Relaxed crystal structures

Mo2NiB2H (P4/mbm), relaxed in r2SCAN:
{"group": "P4/mbm", "cell": {"a": 5.691, "c": 3.287}, "sites": [["Ni", "2a", 0, 0, 0], ["Mo", "4h", 0.1783, 0.6783, 0.5], ["B", "4g", 0.3889, 0.8889, 0], ["H", "2b", 0, 0, 0.5]]}

Mo2CrB2H (P4/mbm), relaxed in r2SCAN:
{"group": "P4/mbm", "cell": {"a": 5.791, "c": 3.3}, "sites": [["Cr", "2a", 0, 0, 0], ["Mo", "4h", 0.1767, 0.6767, 0.5], ["B", "4g", 0.3872, 0.8872, 0], ["H", "2b", 0, 0, 0.5]]}

Nb2FeB2H (P4/mbm), relaxed in r2SCAN:
{"group": "P4/mbm", "cell": {"a": 5.889, "c": 3.367}, "sites": [["Fe", "2a", 0, 0, 0], ["Nb", "4h", 0.1802, 0.6802, 0.5], ["B", "4g", 0.3923, 0.8923, 0], ["H", "2b", 0, 0, 0.5]]}

Nb2RuB2H (P4/mbm), relaxed in r2SCAN:
{"group": "P4/mbm", "cell": {"a": 5.834, "c": 3.602}, "sites": [["Ru", "2a", 0, 0, 0], ["Nb", "4h", 0.1744, 0.6744, 0.5], ["B", "4g", 0.3861, 0.8861, 0], ["H", "2b", 0, 0, 0.5]]}

Nb2CoB2H (P4/mbm), relaxed in r2SCAN:
{"group": "P4/mbm", "cell": {"a": 5.838, "c": 3.378}, "sites": [["Co", "2a", 0, 0, 0], ["Nb", "4h", 0.1803, 0.6803, 0.5], ["B", "4g", 0.3919, 0.8919, 0], ["H", "2b", 0, 0, 0.5]]}

Nb2CoB2H (P4/mbm), no spin, relaxed in r2SCAN:
{"group": "P4/mbm", "cell": {"a": 5.792, "c": 3.403}, "sites": [["Co", "2a", 0, 0, 0], ["Nb", "4h", 0.1794, 0.6794, 0.5], ["B", "4g", 0.3891, 0.8891, 0], ["H", "2b", 0, 0, 0.5]]}

MoCrBH (P4/mbm), relaxed in r2SCAN:
{"group": "P4/mbm", "cell": {"a": 5.491, "c": 4.616}, "sites": [["Mo", "4g", 0.176, 0.676, 0], ["Cr", "4h", 0.3272, 0.8272, 0.5], ["B", "4e", 0, 0, 0.2922], ["H", "4f", 0, 0.5, 0.2718]]}

MoCrBH (P4/mbm), no spin, relaxed in r2SCAN:
{"group": "P4/mbm", "cell": {"a": 5.471, "c": 4.593}, "sites": [["Mo", "4g", 0.176, 0.676, 0], ["Cr", "4h", 0.3263, 0.8263, 0.5], ["B", "4e", 0, 0, 0.2945], ["H", "4f", 0, 0.5, 0.2773]]}

V2CoB2H (P4/mbm), relaxed in r2SCAN:
{"group": "P4/mbm", "cell": {"a": 5.417, "c": 3.256}, "sites": [["Co", "2a", 0, 0, 0], ["V", "4h", 0.1751, 0.6751, 0.5], ["B", "4g", 0.384, 0.884, 0], ["H", "2b", 0, 0, 0.5]]}

Nb2RhB2H (P4/mbm), relaxed in r2SCAN:
{"group": "P4/mbm", "cell": {"a": 5.807, "c": 3.637}, "sites": [["Rh", "2a", 0, 0, 0], ["Nb", "4h", 0.1715, 0.6715, 0.5], ["B", "4g", 0.3878, 0.8878, 0], ["H", "2b", 0, 0, 0.5]]}

Nb2NiB2H (P4/mbm), relaxed in r2SCAN:
{"group": "P4/mbm", "cell": {"a": 5.866, "c": 3.352}, "sites": [["Ni", "2a", 0, 0, 0], ["Nb", "4h", 0.1809, 0.6809, 0.5], ["B", "4g", 0.3934, 0.8934, 0], ["H", "2b", 0, 0, 0.5]]}

V2FeB2H (P4/mbm), relaxed in r2SCAN:
{"group": "P4/mbm", "cell": {"a": 5.496, "c": 3.209}, "sites": [["Fe", "2a", 0, 0, 0], ["V", "4h", 0.1758, 0.6758, 0.5], ["B", "4g", 0.3865, 0.8865, 0], ["H", "2b", 0, 0, 0.5]]}

V2NiB2H (P4/mbm), relaxed in r2SCAN:
{"group": "P4/mbm", "cell": {"a": 5.46, "c": 3.22}, "sites": [["Ni", "2a", 0, 0, 0], ["V", "4h", 0.1765, 0.6765, 0.5], ["B", "4g", 0.3876, 0.8876, 0], ["H", "2b", 0, 0, 0.5]]}
